Relaxed structures: bilayer TaMnTe3

The layers stand free in vacuum.

One layer alone (2 Mn, 2 Ta and 6 Te atoms), relaxed in r2SCAN+rVV10:
10
Lattice="3.752 0 0 0 10.7934 0 0 0 25.92" pbc="T T F"
Te 2.814 0.264 14.107
Te 2.814 4.464 14.83
Te 0.938 7.862 14.922
Mn 2.814 2.025 16.038
Ta 0.938 10.498 16.096
Mn 0.938 4.279 16.722
Ta 2.814 6.606 16.652
Te 2.814 9.241 17.827
Te 0.938 1.842 17.928
Te 0.938 6.05 18.643
